Relaxed structures from a DFT study of interstitial O in a stack of monoclinic HfO2(010) between W(110) electrodes

They can include metastable forms and reference structures, such as a clean host or a free molecule. Learned potentials proposed many of the starting structures, and made any amorphous part.

A periodic cell (Hf56O113W75, net moment 0.1 μB), relaxed in r2SCAN:
244
Lattice="10.59 0 0 -1.6816 10.0883 0 0.0803 -0.7164 30.0287" pbc="T T T"
W 5.751 4.884 0.004
W 0.777 6.173 0.039
W 6.138 7.559 0.026
W 5.549 2.246 0.089
W 3.323 6.862 0.096
W 3.209 4.237 0.157
W 8.511 5.506 0.155
W 4.102 0.462 2.165
W 6.836 1.138 2.15
W 9.546 1.807 2.153
W 1.658 2.47 2.188
W 4.365 3.153 2.235
W 7.086 3.831 2.24
W 9.814 4.48 2.208
W 1.906 5.162 2.246
W 7.349 6.524 2.219
W -0.53 7.186 2.22
W 2.18 7.875 2.233
W 4.89 8.552 2.182
W 7.626 9.207 2.178
W -0.269 9.88 2.165
W 4.661 5.849 2.268
W 8.072 0.133 4.396
W 0.19 0.807 4.428
W 2.889 1.477 4.433
W 5.609 2.141 4.426
W 8.328 2.815 4.418
W 5.87 4.842 4.444
W 6.131 7.542 4.43
W 8.838 8.203 4.428
W 0.938 8.888 4.437
W 3.666 9.554 4.419
W 0.44 3.485 4.454
W 3.146 4.164 4.481
W 8.584 5.51 4.457
W 0.694 6.192 4.463
W 3.406 6.865 4.458
W 6.831 1.139 6.618
W 9.567 1.791 6.641
W 4.931 8.559 6.633
W 4.115 0.477 6.651
W 4.375 3.169 6.688
W 7.104 3.826 6.662
W -0.751 4.515 6.7
W 1.901 5.155 6.706
W 4.661 5.867 6.66
W 7.383 6.51 6.676
W -0.534 7.174 6.703
W 2.177 7.872 6.666
W 7.603 9.191 6.654
W -0.268 9.877 6.679
W 1.654 2.491 6.753
W 8.346 2.862 8.708
W 3.338 6.895 8.712
W 3.662 9.567 8.793
W 8.05 0.164 8.906
W 0.042 0.739 8.861
W 2.962 1.505 8.922
W 5.637 2.128 8.882
W 3.207 4.229 8.851
W 5.908 4.868 8.87
W 6.112 7.517 8.883
W 0.86 8.914 8.882
W 8.559 5.462 9.014
W 0.622 6.224 8.965
W 8.804 8.175 8.95
W 0.488 3.482 9.111
O 2.319 3.039 10.304
O 0.073 1.871 10.55
O 4.539 4.784 10.54
O 2.586 0.133 10.584
O 5.556 7.542 10.84
O 3.606 9.588 10.8
O 7.932 0.083 10.86
O 5.908 2.367 10.991
Hf 7.299 8.543 11.476
Hf 3.998 2.954 11.615
Hf 7.852 3.443 11.592
Hf 1.976 8.706 11.62
Hf 1.002 0.801 11.991
Hf 0.168 5.747 11.95
Hf 5.452 5.925 12.038
Hf 6.364 0.583 12.133
O 1.872 6.861 12.439
O 2.691 1.796 12.672
O 7.961 1.845 12.748
O 7.188 6.859 12.653
O 9.232 4.439 12.759
O 8.53 9.536 12.867
O 4.015 4.439 13.026
O 6.618 4.409 12.973
O 1.241 4.525 13.106
O 0.584 9.404 13.062
O 3.204 9.529 13.179
O 5.179 1.973 13.289
O -0.778 6.892 13.297
O 5.889 9.416 13.262
O 4.484 6.893 13.44
O 0.097 1.837 13.46
Hf 2.717 5.793 14.092
Hf 8.116 5.785 14.112
Hf 8.989 0.71 14.225
Hf 3.615 0.765 14.226
Hf -0.719 8.568 14.541
Hf 0.107 3.547 14.593
Hf 5.348 3.585 14.645
Hf 4.59 8.563 14.671
O 2.765 7.583 15.081
O 8.954 2.48 15.234
O 8.114 7.51 15.186
O 3.677 2.491 15.299
O 6.785 4.926 15.534
O 2.361 -0.109 15.584
O 10.37 -0.146 15.623
O 1.492 4.907 15.578
O 9.435 4.929 15.608
O 7.745 -0.166 15.725
O 5.042 -0.103 15.716
O 4.096 4.947 15.658
O 0.236 7.521 15.918
O 6.324 2.439 15.977
O 0.995 2.466 16.029
O 5.444 7.478 16.089
Hf 8.004 3.54 16.701
Hf 1.94 8.578 16.686
Hf 2.661 3.571 16.77
Hf 7.293 8.404 16.866
Hf 6.335 0.737 17.203
Hf 0.97 0.754 17.189
Hf 0.11 5.935 17.227
Hf 5.247 5.805 17.259
O 2.103 6.746 17.484
O 2.691 1.782 17.822
O 8.007 1.841 17.834
O 9.12 7.125 17.89
O 6.766 6.88 18.082
O 1.303 4.351 18.239
O 3.912 4.41 18.241
O 6.572 4.384 18.191
O 9.254 4.463 18.196
O 0.538 9.39 18.186
O 3.181 9.435 18.209
O 8.454 9.543 18.192
O 5.825 9.448 18.315
O 0.054 1.849 18.636
O 5.347 1.809 18.626
O 4.339 6.848 18.71
Hf 7.983 5.757 19.237
O 0.444 6.598 19.199
Hf 3.622 0.737 19.296
Hf 8.935 0.75 19.336
Hf 2.535 5.909 19.317
Hf -0.65 8.277 19.589
Hf 5.285 3.544 19.742
Hf 0.04 3.569 19.756
Hf 4.519 8.578 19.775
O 3.6 2.472 20.395
O 8.898 2.506 20.398
O 8.187 7.437 20.371
O 2.749 7.56 20.496
O 2.359 -0.159 20.727
O 6.728 4.909 20.723
O 7.631 -0.13 20.792
O 10.255 -0.155 20.855
O 4.991 -0.105 20.879
O 1.455 4.885 20.864
O 4.091 4.906 20.934
O 9.376 4.932 20.907
O 0.971 2.455 21.204
O 6.234 2.473 21.217
O 5.503 7.476 21.183
O 0.051 7.63 21.457
Hf 7.229 8.529 21.827
Hf 2.684 3.528 21.906
Hf 7.95 3.543 21.864
Hf 1.848 8.618 21.949
Hf 0.99 0.68 22.235
Hf 6.243 0.775 22.335
Hf 0.109 5.806 22.348
Hf 5.385 5.793 22.347
O 2.727 1.781 22.943
O 7.993 1.781 22.956
O 7.186 6.832 23.038
O 1.856 6.889 23.105
O 5.82 9.345 23.304
O 9.24 4.348 23.413
O 6.572 4.368 23.356
O 8.506 9.306 23.398
O 3.171 9.473 23.413
O 1.316 4.385 23.474
O 3.921 4.437 23.483
O 0.527 9.478 23.477
O 0.084 1.717 23.744
O 4.477 6.854 23.85
O 5.342 1.868 23.886
O -0.711 6.778 23.94
Hf 8.895 0.616 24.313
Hf 3.568 0.823 24.515
Hf 8.079 5.736 24.452
Hf 2.723 5.801 24.524
Hf -0.022 3.411 24.881
Hf 4.551 8.665 24.865
Hf 5.266 3.597 24.972
Hf -0.653 8.598 24.998
O 7.378 0.123 25.614
O 9.076 2.135 25.617
O 3.462 2.557 25.657
O 6.665 5.002 25.738
O 2.378 -0.103 25.947
O 4.948 -0.03 25.944
O 1.294 4.959 25.941
O 8.619 7.141 25.975
O 3.092 7.415 25.959
O 10.131 -0.416 26.116
O 9.241 4.591 26.125
O 3.94 4.95 26.25
O 5.844 7.604 26.306
O 0.545 7.587 26.416
O 0.842 2.417 26.498
O 6.127 2.678 26.61
Hf 2.434 3.606 27.073
Hf 1.975 8.9 27.136
Hf -0.228 5.943 27.243
Hf 6.411 0.76 27.342
Hf 9.936 1.265 27.331
Hf 7.493 8.12 27.348
Hf 7.495 4.098 27.351
Hf 4.508 6.585 27.461
O 8.234 -0.245 27.916
O 8.232 2.212 27.92
O 4.01 8.732 27.899
O 6.014 5.32 28.278
O 8.562 5.889 28.288
O 4.516 0.857 28.439
O 0.564 4.343 28.364
O 2.332 2.413 28.758
W 8.16 -0.599 29.935
W 2.998 0.704 29.867
W 8.372 2.195 29.942
W 3.728 8.704 29.88
W 0.32 -0.012 29.983
W 0.527 2.701 29.957
W 8.947 7.431 29.954
W 1.018 8.145 29.98

A periodic cell (Hf56O113W75), relaxed in r2SCAN:
244
Lattice="10.59 0 0 -1.6816 10.0883 0 0.0803 -0.7164 30.0287" pbc="T T T"
W 5.752 4.885 0.003
W 0.772 6.169 0.045
W 6.136 7.562 0.021
W 5.55 2.249 0.089
W 8.52 5.521 0.145
W 3.326 6.869 0.09
W 3.213 4.239 0.16
W 4.105 0.464 2.166
W 6.839 1.143 2.154
W 9.549 1.814 2.154
W 1.66 2.476 2.188
W 4.369 3.157 2.239
W 7.089 3.837 2.238
W 9.815 4.488 2.212
W 1.908 5.167 2.25
W 7.353 6.528 2.221
W -0.527 7.194 2.224
W 2.183 7.877 2.231
W 4.894 8.556 2.182
W 7.628 9.212 2.177
W -0.265 9.884 2.166
W 4.665 5.855 2.268
W 8.076 0.137 4.398
W 0.192 0.812 4.428
W 2.892 1.481 4.434
W 5.614 2.147 4.428
W 8.329 2.822 4.421
W 5.873 4.846 4.447
W 6.136 7.545 4.429
W 8.842 8.207 4.432
W 0.941 8.891 4.439
W 3.669 9.557 4.418
W 0.441 3.49 4.455
W 3.149 4.167 4.482
W 8.588 5.515 4.459
W 0.697 6.197 4.467
W 3.409 6.868 4.459
W 6.834 1.146 6.62
W 9.571 1.795 6.643
W 4.931 8.564 6.63
W 4.119 0.482 6.652
W 4.378 3.171 6.689
W 7.11 3.837 6.671
W -0.745 4.522 6.704
W 1.904 5.16 6.709
W 4.662 5.869 6.658
W 7.384 6.517 6.681
W -0.538 7.177 6.711
W 2.182 7.875 6.669
W 7.605 9.197 6.655
W -0.267 9.881 6.678
W 1.658 2.495 6.75
W 8.359 2.863 8.713
W 3.35 6.893 8.722
W 3.21 4.23 8.849
W 3.674 9.569 8.788
W 8.051 0.163 8.906
W 0.05 0.749 8.86
W 2.962 1.5 8.918
W 5.645 2.131 8.888
W 5.909 4.867 8.877
W 6.101 7.522 8.861
W 0.862 8.92 8.877
W 0.642 6.225 8.98
W 8.811 8.183 8.961
W 0.483 3.494 9.113
W 8.57 5.47 9.06
O 2.308 3.041 10.299
O 2.604 0.132 10.609
O 0.077 1.872 10.562
O 4.517 4.779 10.558
O 5.557 7.527 10.848
O 3.616 9.524 10.805
O 7.953 0.065 10.875
O 5.897 2.371 11.007
Hf 7.305 8.511 11.438
Hf 7.826 3.466 11.523
Hf 3.973 2.938 11.584
Hf 1.963 8.653 11.551
Hf 0.997 0.746 11.946
Hf 0.132 5.724 11.921
Hf 5.448 5.914 12.024
Hf 6.355 0.567 12.095
O 1.835 6.843 12.479
O 2.664 1.782 12.666
O 7.94 1.854 12.727
O 7.165 6.865 12.687
O 9.226 4.41 12.787
O 8.516 9.508 12.883
O 4.005 4.416 13.04
O 6.611 4.411 13.002
O 1.233 4.501 13.1
O 0.574 9.373 13.08
O 3.181 9.493 13.172
O 5.16 1.934 13.295
O -0.787 6.87 13.326
O 5.852 9.411 13.268
O 4.442 6.884 13.441
O 0.088 1.8 13.453
Hf 2.707 5.775 14.049
Hf 8.954 0.734 14.136
Hf 8.107 5.77 14.075
Hf 3.587 0.725 14.18
Hf 0.104 3.508 14.539
Hf -0.752 8.549 14.531
Hf 5.349 3.567 14.61
Hf 4.52 8.563 14.636
O 8.941 2.48 15.212
O 2.727 7.519 15.169
O 8.102 7.507 15.19
O 3.657 2.475 15.272
O 2.332 -0.145 15.607
O 10.306 -0.144 15.634
O 1.521 4.884 15.589
O 6.801 4.913 15.553
O 9.462 4.919 15.598
O 4.992 -0.118 15.698
O 7.67 -0.119 15.682
O 4.15 4.932 15.683
O 0.992 2.468 16.045
O 6.294 2.45 16.005
O 0.123 7.51 16.029
O 5.434 7.512 16.095
Hf 2.72 3.529 16.732
Hf 8.018 3.518 16.695
Hf 1.891 8.548 16.72
Hf 7.205 8.558 16.716
Hf 0.149 5.768 17.115
Hf 0.987 0.733 17.16
Hf 6.295 0.731 17.168
Hf 5.422 5.789 17.187
O 1.933 6.74 17.673
O 2.714 1.774 17.814
O 8.021 1.797 17.811
O 7.189 6.818 17.813
O 9.303 4.396 18.15
O 3.989 4.407 18.206
O 6.642 4.382 18.232
O 8.485 9.43 18.172
O 3.207 9.465 18.153
O 1.361 4.385 18.285
O 0.544 9.414 18.258
O 5.835 9.417 18.295
O 0.078 1.787 18.644
O 5.371 1.795 18.642
O -0.699 6.807 18.653
O 4.502 6.83 18.691
Hf 3.645 0.734 19.309
Hf 8.928 0.737 19.31
Hf 2.765 5.769 19.307
Hf 8.103 5.767 19.304
Hf 5.37 3.52 19.749
Hf 0.07 3.526 19.756
Hf -0.722 8.54 19.755
Hf 4.552 8.584 19.77
O 2.322 7.805 19.886
O 3.618 2.472 20.388
O 8.914 2.483 20.382
O 8.157 7.492 20.392
O 6.813 4.903 20.74
O 2.336 -0.111 20.782
O 7.636 -0.127 20.769
O 10.289 -0.138 20.842
O 1.508 4.959 20.794
O 4.992 -0.155 20.881
O 4.175 4.859 20.899
O 9.449 4.906 20.885
O 3.145 7.272 20.994
O 5.597 7.462 21.145
O 0.985 2.497 21.223
O 6.265 2.458 21.222
O 0.139 7.532 21.31
Hf 2.717 3.542 21.916
Hf 7.985 3.527 21.89
Hf 7.21 8.549 21.868
Hf 1.823 8.631 21.991
Hf 0.989 0.739 22.307
Hf 6.241 0.773 22.374
Hf 0.129 5.788 22.398
Hf 5.427 5.806 22.364
O 2.73 1.804 22.953
O 8.004 1.772 22.962
O 7.162 6.86 23.077
O 1.767 6.94 23.215
O 5.809 9.358 23.306
O 1.337 4.393 23.446
O 6.599 4.372 23.352
O 9.263 4.37 23.41
O 8.516 9.36 23.381
O 0.527 9.477 23.449
O 3.162 9.489 23.413
O 3.939 4.459 23.455
O 0.087 1.761 23.768
O 4.458 6.881 23.805
O 5.346 1.884 23.876
O -0.769 6.835 23.862
Hf 8.903 0.629 24.367
Hf 3.582 0.837 24.547
Hf 8.087 5.745 24.474
Hf 2.739 5.815 24.546
Hf -0.012 3.43 24.947
Hf 4.557 8.662 24.905
Hf 5.273 3.608 25
Hf -0.654 8.601 25.03
O 7.368 0.142 25.613
O 9.078 2.168 25.63
O 3.471 2.569 25.657
O 6.672 5.007 25.74
O 2.378 -0.102 25.934
O 4.947 -0.022 25.942
O 1.305 4.964 25.927
O 8.621 7.169 25.953
O 3.104 7.419 25.957
O 10.127 -0.395 26.089
O 9.252 4.626 26.132
O 3.954 4.958 26.234
O 5.848 7.61 26.283
O 0.55 7.587 26.411
O 0.851 2.416 26.514
O 6.134 2.677 26.597
Hf 2.437 3.627 27.104
Hf 1.983 8.908 27.165
Hf -0.218 5.968 27.309
Hf 6.416 0.762 27.378
Hf 9.934 1.252 27.387
Hf 7.501 4.091 27.37
Hf 7.494 8.102 27.376
Hf 4.523 6.593 27.489
O 8.239 -0.259 27.906
O 8.215 2.191 27.919
O 4.017 8.742 27.887
O 0.609 4.344 28.338
O 6.006 5.291 28.265
O 8.531 5.944 28.261
O 4.508 0.859 28.422
O 2.337 2.409 28.763
W 8.166 -0.591 29.942
W 3.004 0.705 29.873
W 8.376 2.199 29.948
W 3.732 8.708 29.889
W 0.323 -0.007 29.971
W 0.527 2.708 29.954
W 8.952 7.439 29.961
W 1.024 8.149 29.973

A periodic cell (Hf56O113W75), relaxed in r2SCAN:
244
Lattice="10.59 0 0 -1.6816 10.0883 0 0.0803 -0.7164 30.0287" pbc="T T T"
W 5.744 4.881 0.006
W 0.772 6.173 0.044
W 6.136 7.558 0.03
W 5.539 2.24 0.085
W 3.317 6.858 0.102
W 3.202 4.234 0.158
W 8.499 5.496 0.168
W 4.094 0.459 2.168
W 6.828 1.134 2.152
W 9.538 1.801 2.159
W 1.651 2.466 2.192
W 4.357 3.148 2.237
W 7.074 3.824 2.245
W 9.807 4.474 2.214
W 7.339 6.52 2.225
W -0.538 7.179 2.224
W 2.172 7.871 2.238
W 4.883 8.548 2.187
W 7.618 9.204 2.182
W -0.276 9.875 2.169
W 1.899 5.158 2.25
W 4.652 5.845 2.271
W 8.062 0.128 4.4
W 0.181 0.803 4.432
W 2.88 1.473 4.438
W 5.599 2.136 4.429
W 8.318 2.811 4.421
W 5.86 4.838 4.449
W 6.122 7.537 4.435
W 8.83 8.198 4.433
W 0.928 8.884 4.442
W 3.657 9.55 4.422
W 0.432 3.481 4.458
W 3.137 4.16 4.485
W 8.575 5.505 4.461
W 0.684 6.188 4.467
W 3.397 6.861 4.463
W 6.819 1.136 6.621
W 9.558 1.787 6.643
W 4.92 8.555 6.637
W 4.105 0.473 6.655
W 4.365 3.166 6.693
W 7.093 3.824 6.666
W -0.759 4.512 6.705
W 1.891 5.152 6.711
W 4.651 5.863 6.665
W 7.372 6.506 6.682
W -0.545 7.171 6.708
W 2.167 7.868 6.67
W 7.592 9.187 6.657
W -0.278 9.874 6.684
W 1.644 2.488 6.756
W 8.336 2.858 8.707
W 3.328 6.892 8.717
W 3.651 9.562 8.797
W 8.038 0.163 8.906
W 0.031 0.739 8.864
W 2.953 1.501 8.925
W 5.625 2.126 8.886
W 3.197 4.225 8.856
W 5.897 4.864 8.882
W 6.098 7.515 8.885
W 0.851 8.91 8.888
W 8.548 5.464 9.016
W 0.61 6.221 8.977
W 8.794 8.175 8.953
W 0.475 3.479 9.115
O 2.31 3.034 10.309
O 2.585 0.13 10.593
O 0.07 1.866 10.556
O 4.522 4.788 10.553
O 5.545 7.542 10.85
O 3.596 9.581 10.809
O 7.92 0.084 10.862
O 5.891 2.371 10.996
Hf 7.287 8.545 11.468
Hf 3.985 2.954 11.619
Hf 7.843 3.464 11.569
Hf 1.967 8.697 11.618
Hf 1.008 0.773 11.974
Hf 0.179 5.746 11.952
Hf 5.448 5.927 12.042
Hf 6.348 0.586 12.128
O 1.882 6.859 12.463
O 2.684 1.788 12.68
O 7.951 1.857 12.725
O 9.233 4.449 12.736
O 7.187 6.865 12.658
O 8.523 9.532 12.863
O 4.023 4.44 13.039
O 6.621 4.416 12.977
O 1.254 4.522 13.115
O 0.577 9.393 13.076
O 3.185 9.527 13.191
O 5.173 1.968 13.302
O -0.757 6.89 13.32
O 5.867 9.417 13.259
O 0.099 1.826 13.447
O 4.474 6.903 13.455
Hf 2.737 5.793 14.095
Hf 8.124 5.79 14.096
Hf 8.975 0.739 14.169
Hf 3.603 0.767 14.248
Hf 0.136 3.511 14.577
Hf 5.36 3.585 14.649
Hf -0.722 8.557 14.565
Hf 4.536 8.58 14.667
O 2.734 7.558 15.146
O 8.956 2.495 15.204
O 8.116 7.522 15.184
O 3.669 2.516 15.304
O 6.814 4.925 15.53
O 2.341 -0.131 15.598
O 10.324 -0.127 15.613
O 1.543 4.894 15.589
O 9.481 4.931 15.576
O 5.005 -0.098 15.729
O 7.689 -0.107 15.676
O 4.159 4.975 15.681
O 6.311 2.446 16.001
O 0.149 7.517 16.029
O 1.009 2.493 16.053
O 5.432 7.536 16.108
Hf 8.017 3.527 16.714
Hf 7.224 8.577 16.75
Hf 2.736 3.592 16.832
Hf 1.914 8.545 16.774
Hf 0.184 5.75 17.116
Hf 6.319 0.732 17.208
Hf 1.002 0.761 17.177
Hf 5.382 5.82 17.236
O 1.999 6.715 17.613
O 2.726 1.817 17.836
O 8.04 1.809 17.817
O 7.167 6.839 17.821
O 9.295 4.395 18.144
O 8.528 9.45 18.149
O 4.012 4.449 18.229
O 6.638 4.395 18.198
O 3.243 9.417 18.203
O 0.565 9.491 18.199
O 1.335 4.404 18.308
O 5.892 9.443 18.296
O 0.093 1.819 18.645
O 5.372 1.802 18.624
O -0.691 6.782 18.595
O 4.47 6.905 18.695
Hf 3.664 0.717 19.319
Hf 8.995 0.74 19.319
Hf 8.109 5.784 19.29
Hf 2.689 6.098 19.503
Hf 5.337 3.544 19.726
Hf 0.082 3.546 19.773
Hf -0.512 8.444 19.764
Hf 4.653 8.597 19.849
O 1.556 7.762 19.859
O 8.274 7.504 20.338
O 3.637 2.454 20.406
O 8.929 2.49 20.395
O 6.797 4.902 20.698
O 5.04 -0.163 20.834
O 2.402 -0.075 20.811
O 7.711 -0.112 20.795
O 10.365 -0.127 20.839
O 4.164 4.835 20.906
O 9.433 4.92 20.889
O 1.482 4.99 20.868
O 5.86 7.449 21.01
O 3.484 7.273 21.142
O 1.009 2.493 21.218
O 6.269 2.45 21.197
O -0.081 7.621 21.602
Hf 1.912 8.45 21.834
Hf 7.363 8.547 21.824
Hf 2.715 3.544 21.895
Hf 7.944 3.545 21.86
Hf 1.065 0.701 22.294
Hf 6.262 0.77 22.341
Hf 5.349 5.934 22.259
Hf 0.087 5.782 22.422
O 2.733 1.829 22.982
O 7.987 1.795 22.976
O 7.214 6.885 23.062
O 1.798 6.88 23.177
O 6.529 4.432 23.308
O 5.858 9.341 23.28
O 9.216 4.361 23.411
O 8.575 9.343 23.426
O 3.21 9.476 23.382
O 1.303 4.372 23.491
O 3.889 4.457 23.475
O 0.588 9.469 23.486
O 0.074 1.752 23.742
O 5.355 1.879 23.859
O 4.498 6.857 23.865
O -0.707 6.743 24.028
Hf 8.911 0.623 24.313
Hf 3.603 0.793 24.489
Hf 2.724 5.8 24.544
Hf 8.05 5.752 24.458
Hf 4.563 8.672 24.841
Hf -0.027 3.42 24.895
Hf 5.264 3.622 24.926
Hf -0.615 8.603 25.008
O 7.393 0.12 25.604
O 9.078 2.131 25.629
O 3.481 2.551 25.649
O 6.652 5.002 25.735
O 4.968 -0.029 25.935
O 2.401 -0.091 25.951
O 1.298 4.955 25.964
O 8.629 7.138 26.023
O 3.105 7.426 25.964
O 10.152 -0.41 26.129
O 9.227 4.587 26.125
O 3.946 4.954 26.252
O 5.852 7.609 26.315
O 0.845 2.418 26.5
O 0.559 7.601 26.45
O 6.134 2.68 26.581
Hf 2.458 3.581 27.055
Hf 1.991 8.916 27.144
Hf -0.241 5.945 27.227
Hf 6.412 0.775 27.326
Hf 9.938 1.272 27.335
Hf 7.484 4.1 27.348
Hf 7.496 8.145 27.353
Hf 4.511 6.596 27.456
O 8.231 -0.222 27.918
O 8.238 2.229 27.929
O 4.016 8.741 27.91
O 6.015 5.328 28.284
O 8.576 5.841 28.319
O 4.506 0.863 28.425
O 0.525 4.349 28.389
O 2.323 2.416 28.758
W 8.154 -0.599 29.939
W 2.994 0.702 29.864
W 8.363 2.189 29.95
W 3.723 8.699 29.888
W 0.315 -0.019 29.989
W 0.525 2.694 29.965
W 8.937 7.424 29.956
W 1.012 8.143 29.987

A periodic cell (Hf56O113W75), relaxed in r2SCAN:
244
Lattice="10.59 0 0 -1.6816 10.0883 0 0.0803 -0.7164 30.0287" pbc="T T T"
W 5.749 4.875 0.003
W 0.777 6.166 0.044
W 6.14 7.549 0.032
W 5.542 2.234 0.086
W 3.322 6.852 0.095
W 3.206 4.228 0.153
W 8.507 5.489 0.166
W 4.094 0.454 2.167
W 6.829 1.13 2.153
W 9.541 1.797 2.157
W 1.654 2.463 2.191
W 4.359 3.144 2.236
W 7.077 3.82 2.242
W 9.81 4.47 2.214
W 1.902 5.154 2.249
W 7.34 6.516 2.224
W -0.536 7.175 2.224
W 2.173 7.867 2.236
W 4.884 8.543 2.186
W 7.619 9.198 2.185
W -0.275 9.871 2.167
W 4.653 5.84 2.269
W 8.062 0.124 4.4
W 0.181 0.8 4.431
W 2.879 1.469 4.436
W 5.599 2.133 4.428
W 8.318 2.807 4.421
W 5.86 4.834 4.448
W 6.121 7.533 4.434
W 8.83 8.194 4.433
W 0.929 8.88 4.442
W 3.657 9.546 4.422
W 0.433 3.478 4.457
W 3.137 4.156 4.484
W 8.575 5.501 4.46
W 0.685 6.184 4.467
W 3.397 6.857 4.462
W 6.817 1.133 6.621
W 9.556 1.784 6.643
W 4.917 8.551 6.637
W 4.103 0.47 6.655
W 4.362 3.162 6.692
W 7.091 3.82 6.665
W -0.76 4.51 6.704
W 1.889 5.15 6.712
W 4.649 5.859 6.664
W 7.37 6.502 6.68
W -0.546 7.169 6.707
W 2.165 7.865 6.671
W 7.59 9.184 6.657
W -0.28 9.871 6.682
W 1.643 2.485 6.755
W 8.333 2.855 8.709
W 3.327 6.886 8.72
W 3.646 9.559 8.797
W 8.032 0.158 8.906
W 0.028 0.737 8.862
W 2.945 1.497 8.925
W 5.622 2.121 8.887
W 3.194 4.221 8.857
W 5.892 4.859 8.878
W 6.092 7.511 8.88
W 0.844 8.91 8.887
W 8.547 5.462 9.009
W 0.61 6.22 8.983
W 8.788 8.173 8.953
W 0.469 3.479 9.116
O 2.301 3.033 10.311
O 2.575 0.126 10.602
O 0.058 1.868 10.554
O 4.518 4.775 10.558
O 5.524 7.53 10.842
O 3.583 9.552 10.814
O 7.908 0.076 10.863
O 5.875 2.354 10.999
Hf 7.271 8.534 11.463
Hf 3.97 2.946 11.618
Hf 7.817 3.447 11.555
Hf 1.945 8.683 11.612
Hf 0.988 0.773 11.972
Hf 0.166 5.731 11.954
Hf 5.418 5.926 12.047
Hf 6.332 0.567 12.126
O 1.856 6.857 12.493
O 7.162 6.851 12.648
O 2.663 1.787 12.683
O 7.927 1.847 12.729
O 9.209 4.442 12.722
O 8.505 9.53 12.854
O 3.995 4.431 13.045
O 6.591 4.403 12.958
O 1.233 4.517 13.144
O 0.559 9.394 13.089
O 3.161 9.511 13.2
O 5.15 1.947 13.301
O -0.777 6.883 13.304
O 5.849 9.399 13.253
O 0.078 1.827 13.446
O 4.438 6.9 13.462
Hf 2.713 5.789 14.112
Hf 8.107 5.776 14.078
Hf 8.958 0.728 14.16
Hf 3.576 0.755 14.242
Hf 0.119 3.501 14.595
Hf 5.34 3.564 14.636
Hf -0.738 8.54 14.559
Hf 4.509 8.583 14.672
O 8.098 7.527 15.135
O 8.944 2.483 15.211
O 2.734 7.523 15.227
O 3.645 2.498 15.303
O 6.795 4.891 15.499
O 2.329 -0.139 15.626
O 10.312 -0.139 15.605
O 1.524 4.914 15.631
O 9.463 4.933 15.567
O 4.978 -0.103 15.747
O 7.664 -0.107 15.662
O 4.135 4.941 15.69
O 6.287 2.431 15.997
O 0.143 7.507 16.028
O 1 2.472 16.056
O 5.416 7.532 16.086
Hf 7.998 3.513 16.703
Hf 7.212 8.563 16.722
Hf 2.703 3.57 16.819
Hf 1.882 8.574 16.794
Hf 0.123 5.76 17.148
Hf 0.99 0.725 17.196
Hf 6.301 0.736 17.215
Hf 5.377 5.809 17.192
O 7.203 6.742 17.63
O 2.705 1.797 17.844
O 8.006 1.811 17.826
O 1.88 6.842 17.843
O 9.272 4.386 18.113
O 8.508 9.456 18.125
O 6.595 4.38 18.216
O 3.213 9.418 18.244
O 1.298 4.407 18.275
O 3.928 4.466 18.27
O 0.548 9.442 18.288
O 5.887 9.433 18.254
O 0.078 1.81 18.632
O 5.338 1.826 18.62
O -0.819 6.805 18.573
O 4.565 6.858 18.683
Hf 8.027 5.776 19.236
Hf 3.648 0.747 19.325
Hf 8.976 0.724 19.328
Hf 2.708 5.951 19.475
Hf 0.078 3.519 19.779
Hf 5.317 3.555 19.761
Hf -0.731 8.412 19.829
Hf 4.718 8.579 19.828
O 7.853 7.627 20.02
O 3.632 2.471 20.426
O 8.926 2.498 20.385
O 0.874 7.273 20.561
O 6.776 4.934 20.732
O 3.229 7.478 20.697
O 2.404 -0.183 20.821
O 5.058 -0.1 20.845
O 7.702 -0.102 20.783
O 10.327 -0.085 20.836
O 1.502 4.851 20.813
O 9.419 4.958 20.813
O 4.139 4.9 20.952
O 1.012 2.428 21.208
O 6.28 2.478 21.198
O 5.657 7.49 21.267
O -1.109 7.706 21.779
Hf 2.684 3.543 21.939
Hf 7.985 3.567 21.854
Hf 7.429 8.432 21.875
Hf 2.012 8.62 21.852
Hf 0.076 6.086 22.176
Hf 1.043 0.677 22.311
Hf 6.321 0.78 22.329
Hf 5.423 5.818 22.379
O 2.734 1.797 22.984
O 8.023 1.814 22.952
O 7.209 6.832 23.145
O 1.828 6.959 23.052
O 5.904 9.365 23.305
O 1.339 4.439 23.445
O 6.583 4.365 23.35
O 9.239 4.359 23.379
O 3.258 9.488 23.38
O 3.928 4.459 23.494
O 0.618 9.43 23.457
O 8.58 9.392 23.506
O 0.1 1.785 23.729
O 4.462 6.876 23.837
O 5.381 1.879 23.869
O -0.585 6.71 24.065
Hf 8.923 0.662 24.313
Hf 3.632 0.808 24.497
Hf 8.146 5.721 24.492
Hf 2.697 5.834 24.489
Hf 0.011 3.491 24.82
Hf 4.613 8.677 24.854
Hf 5.287 3.607 24.962
Hf -0.59 8.591 25.006
O 7.435 0.134 25.63
O 9.106 2.176 25.619
O 3.509 2.548 25.659
O 6.689 5.003 25.742
O 2.431 -0.088 25.926
O 5.008 -0.025 25.929
O 1.32 4.986 25.945
O 3.109 7.441 25.949
O 8.658 7.154 26.013
O 9.264 4.6 26.123
O 10.196 -0.397 26.182
O 3.948 4.968 26.23
O 5.871 7.61 26.31
O 0.875 2.452 26.455
O 0.573 7.628 26.498
O 6.146 2.683 26.61
Hf 2.466 3.603 27.046
Hf 2.022 8.935 27.145
Hf -0.212 5.955 27.237
Hf 6.441 0.774 27.341
Hf 9.981 1.323 27.293
Hf 7.512 4.102 27.355
Hf 4.521 6.592 27.443
Hf 7.523 8.162 27.351
O 8.246 -0.229 27.94
O 8.251 2.217 27.924
O 4.038 8.734 27.909
O 6.023 5.323 28.282
O 8.591 5.843 28.313
O 4.511 0.842 28.422
O 0.551 4.349 28.374
O 2.333 2.417 28.746
W 8.158 -0.61 29.945
W 2.995 0.698 29.861
W 8.371 2.186 29.945
W 3.729 8.694 29.887
W 0.321 -0.024 29.997
W 0.531 2.69 29.96
W 8.941 7.419 29.956
W 1.017 8.138 29.986
